Relaxed structures from a DFT study of Sn on Hf's site next to a vacancy of O in HfO2 (P21/c)

They can include metastable forms and reference structures, such as a clean host or a free molecule. Learned potentials proposed many of the starting structures, and made any amorphous part.

A periodic cell (Hf47O95Sn), relaxed in HSE06:
143
Lattice="-4.2489 10.3633 -5.2169 4.2489 10.3633 5.2169 11.0918 -5.1816 -5.2374" pbc="T T T"
Sn 8.093 5.177 -8.832
O 6.307 6.431 -7.992
O 6.613 3.757 -7.712
O 6.661 9.005 -7.735
O 3.395 6.063 -7.052
O 8.474 0.845 -7.03
O 8.479 11.239 -7.047
Hf 5.128 4.963 -6.786
O 8.559 6.067 -6.835
Hf 5.094 10.137 -6.772
Hf 7.306 2.353 -6.321
Hf 7.313 7.55 -6.322
Hf 2.223 7.556 -6.329
O 9.053 3.441 -6.101
O 9.018 -1.718 -6.038
O 3.918 3.474 -6.026
O 3.913 8.643 -6.031
O 9.025 8.662 -6.017
O -1.235 8.698 -5.949
O 10.79 -3.844 -5.475
O 10.848 1.267 -5.363
O 5.737 6.444 -5.359
O 5.731 11.622 -5.352
O 5.745 1.251 -5.339
O 0.602 6.46 -5.329
O 10.882 6.452 -5.297
O 0.616 11.618 -5.33
O 10.871 11.615 -5.349
O 6.235 3.928 -5.117
O 1.116 9.103 -5.124
O 6.212 9.113 -5.121
O 8.054 1.728 -4.418
O 2.928 6.891 -4.434
O 8.014 6.955 -4.368
O -2.216 12.147 -4.401
O 2.923 12.082 -4.419
O 8.045 12.077 -4.438
Hf 9.836 -2.455 -4.159
Hf 4.669 2.803 -4.151
Hf 9.767 2.799 -4.155
Hf -0.401 7.889 -4.195
Hf 4.652 13.168 -4.153
Hf 9.764 13.181 -4.152
Hf 4.654 7.987 -4.145
Hf 9.751 8.004 -4.125
Hf -0.487 13.177 -4.137
Hf 6.903 0.193 -3.703
Hf 11.985 0.211 -3.718
Hf 1.787 5.37 -3.687
Hf 6.876 5.404 -3.712
Hf 12.004 5.409 -3.679
Hf 1.741 10.589 -3.71
Hf 6.867 10.584 -3.716
Hf 11.983 10.577 -3.706
Hf 6.881 15.758 -3.71
O 8.607 4.332 -3.456
O 8.61 -0.896 -3.433
O 3.485 4.296 -3.405
O 3.438 9.473 -3.416
O 8.585 9.505 -3.414
O 3.47 14.679 -3.419
O 8.575 14.661 -3.424
O 10.419 1.329 -2.752
O 5.314 1.326 -2.73
O 0.218 6.491 -2.731
O 5.302 6.515 -2.736
O 10.409 6.522 -2.72
O 0.146 11.68 -2.713
O 5.294 11.694 -2.745
O 10.412 11.662 -2.743
O 5.309 16.874 -2.719
O 0.472 9.025 -2.574
O 5.791 -1.341 -2.511
O 0.675 3.834 -2.504
O 5.794 3.842 -2.507
O 10.893 3.843 -2.521
O 5.768 9.029 -2.512
O 10.902 9.029 -2.511
O 0.674 14.211 -2.491
O 5.782 14.207 -2.516
O 2.512 0.872 -1.821
O 7.618 0.857 -1.814
O 7.602 6.033 -1.802
O 2.512 6.054 -1.808
O 12.715 6.051 -1.821
O 2.46 11.215 -1.812
O 7.61 11.237 -1.822
O 2.5 16.435 -1.785
Hf 4.213 15.326 -1.55
Hf 4.226 -0.207 -1.541
Hf -0.899 4.945 -1.517
Hf 4.233 4.957 -1.52
Hf 9.334 4.971 -1.541
Hf 4.209 10.151 -1.539
Hf 9.332 10.153 -1.536
Hf -0.897 15.334 -1.517
Hf -0.851 10.202 -1.396
Hf 1.318 2.357 -1.087
Hf 6.441 2.372 -1.1
Hf 11.554 2.379 -1.103
Hf 1.315 7.543 -1.097
Hf 6.438 7.554 -1.098
Hf 11.56 7.564 -1.085
Hf 6.455 12.746 -1.103
Hf 1.335 12.76 -1.075
Hf 1.298 17.956 -1.082
O 3.049 3.47 -0.801
O 8.159 3.45 -0.827
O 13.242 3.478 -0.821
O 8.149 8.643 -0.81
O 3.011 8.655 -0.819
O 3.054 13.816 -0.822
O 4.869 6.443 -0.118
O 9.985 6.436 -0.116
O 4.88 11.629 -0.144
O 0.245 3.945 0.107
O 5.361 3.93 0.109
O 10.458 3.928 0.094
O 0.257 9.119 0.117
O 5.334 9.11 0.092
O 10.462 9.103 0.1
O 0.248 14.288 0.122
O 5.359 14.309 0.093
O 0.187 19.462 0.068
O 2.058 6.903 0.778
O 7.177 6.902 0.797
O 12.31 6.893 0.791
O 2.086 12.093 0.807
O 7.194 12.08 0.784
O 2.044 17.354 0.871
Hf 3.778 7.995 1.076
Hf 8.901 7.981 1.073
Hf 3.804 13.169 1.078
Hf 5.997 5.405 1.524
Hf 6.011 10.579 1.504
O 2.625 4.338 1.808
O 2.613 9.492 1.806
O 7.719 9.471 1.816
O 2.629 14.694 1.784
O 4.46 11.683 2.446
O 4.436 6.529 2.494
O 4.932 9.032 2.705
Hf 3.364 10.166 3.708

A periodic cell (Hf47O95Sn, charge -1, net moment 1 μB), relaxed in HSE06:
143
Lattice="-4.2489 10.3633 -5.2169 4.2489 10.3633 5.2169 11.0918 -5.1816 -5.2374" pbc="T T T"
O 6.046 6.597 -7.828
O 6.56 3.738 -7.696
O 6.699 9.053 -7.737
O 8.473 0.857 -7.042
O 3.327 6.023 -7.019
O 8.547 6.047 -6.951
O 8.487 11.252 -7.049
Hf 5.123 4.983 -6.79
Hf 5.097 10.127 -6.775
Hf 7.292 2.362 -6.332
Hf 7.288 7.527 -6.34
Hf 2.207 7.551 -6.32
O 9.05 3.447 -6.095
O 8.995 -1.697 -6.037
O 3.906 3.468 -6.021
O 3.907 8.636 -6.03
O 9.024 8.645 -6.038
O -1.233 8.686 -5.968
O 10.766 -3.826 -5.485
O 10.848 1.263 -5.36
O 5.725 11.612 -5.351
O 10.865 11.574 -5.35
O 5.741 1.252 -5.349
O 5.73 6.425 -5.291
O 10.879 6.448 -5.308
O 0.599 6.459 -5.326
O 0.627 11.622 -5.339
O 6.235 3.923 -5.111
O 1.102 9.109 -5.11
O 6.213 9.098 -5.129
O 8.05 1.725 -4.423
O 2.918 6.907 -4.418
O 8.038 6.909 -4.417
O 2.923 12.085 -4.422
O 8.042 12.07 -4.44
O -2.148 12.161 -4.435
Hf 4.661 2.811 -4.158
Hf 9.762 2.8 -4.154
Hf -0.422 7.935 -4.157
Hf 4.649 13.167 -4.15
Hf 9.759 13.191 -4.155
Hf 9.824 -2.459 -4.14
Hf 4.653 7.981 -4.144
Hf 9.749 7.992 -4.143
Hf -0.459 13.195 -4.148
Hf 6.901 0.198 -3.706
Hf 11.984 0.211 -3.719
Hf 1.772 5.381 -3.69
Hf 6.866 5.399 -3.708
Hf 12.001 5.407 -3.68
Sn -2.808 10.298 -3.673
Hf 1.747 10.59 -3.705
Hf 6.866 10.578 -3.722
Hf 11.98 10.575 -3.715
Hf 6.87 15.759 -3.706
O 8.609 -0.891 -3.428
O 3.485 4.312 -3.417
O 8.597 4.32 -3.449
O 3.453 9.487 -3.421
O 8.575 9.485 -3.423
O 3.473 14.678 -3.425
O 8.56 14.672 -3.426
O 10.414 1.337 -2.751
O 10.408 11.646 -2.756
O 5.316 1.328 -2.737
O 0.205 6.502 -2.728
O 5.3 6.522 -2.716
O 10.403 6.517 -2.73
O 0.181 11.699 -2.711
O 5.298 11.691 -2.748
O 5.287 16.88 -2.727
O 5.79 -1.341 -2.506
O 0.671 3.84 -2.503
O 5.789 3.844 -2.508
O 10.885 3.847 -2.519
O 0.563 9.019 -2.529
O 5.775 9.027 -2.519
O 10.896 9.023 -2.517
O 0.684 14.22 -2.491
O 5.773 14.2 -2.514
O 2.509 0.871 -1.821
O 7.62 0.857 -1.816
O 7.606 6.044 -1.809
O 2.507 6.057 -1.811
O 12.712 6.059 -1.827
O 2.48 11.221 -1.81
O 7.61 11.232 -1.828
O 2.502 16.413 -1.792
Hf 4.221 -0.209 -1.539
Hf -0.907 4.946 -1.515
Hf 4.23 4.967 -1.526
Hf 9.332 4.97 -1.542
Hf 4.217 10.153 -1.543
Hf 9.334 10.151 -1.546
Hf -0.904 15.323 -1.52
Hf 4.217 15.33 -1.543
Hf -0.837 10.183 -1.413
Hf 1.314 2.361 -1.076
Hf 6.443 2.371 -1.107
Hf 11.546 2.379 -1.103
Hf 1.322 7.544 -1.089
Hf 6.436 7.558 -1.097
Hf 11.558 7.564 -1.089
Hf 6.458 12.747 -1.102
Hf 1.336 12.757 -1.079
Hf 1.289 17.942 -1.096
O 3.057 3.484 -0.818
O 8.156 3.45 -0.83
O 13.177 3.521 -0.806
O 8.15 8.644 -0.815
O 3.026 8.655 -0.818
O 3.057 13.814 -0.821
O 4.869 6.445 -0.113
O 9.974 6.438 -0.123
O 4.882 11.628 -0.144
O 0.139 19.349 -0.034
O 0.247 3.943 0.107
O 5.376 3.939 0.1
O 10.443 3.927 0.099
O 0.26 9.108 0.129
O 5.346 9.113 0.08
O 10.458 9.108 0.099
O 0.249 14.267 0.119
O 5.358 14.305 0.099
O 2.066 6.91 0.785
O 7.175 6.908 0.797
O 12.284 6.904 0.795
O 2.089 12.084 0.803
O 7.193 12.081 0.786
O 2.042 17.347 0.859
Hf 3.784 7.997 1.073
Hf 8.902 7.986 1.071
Hf 3.803 13.168 1.08
Hf 6.004 5.407 1.526
Hf 6.009 10.578 1.502
O 2.638 4.351 1.792
O 2.611 9.488 1.813
O 7.726 9.48 1.808
O 2.625 14.687 1.785
O 4.462 11.685 2.445
O 4.439 6.533 2.493
O 4.945 9.036 2.673
Hf 3.365 10.157 3.711
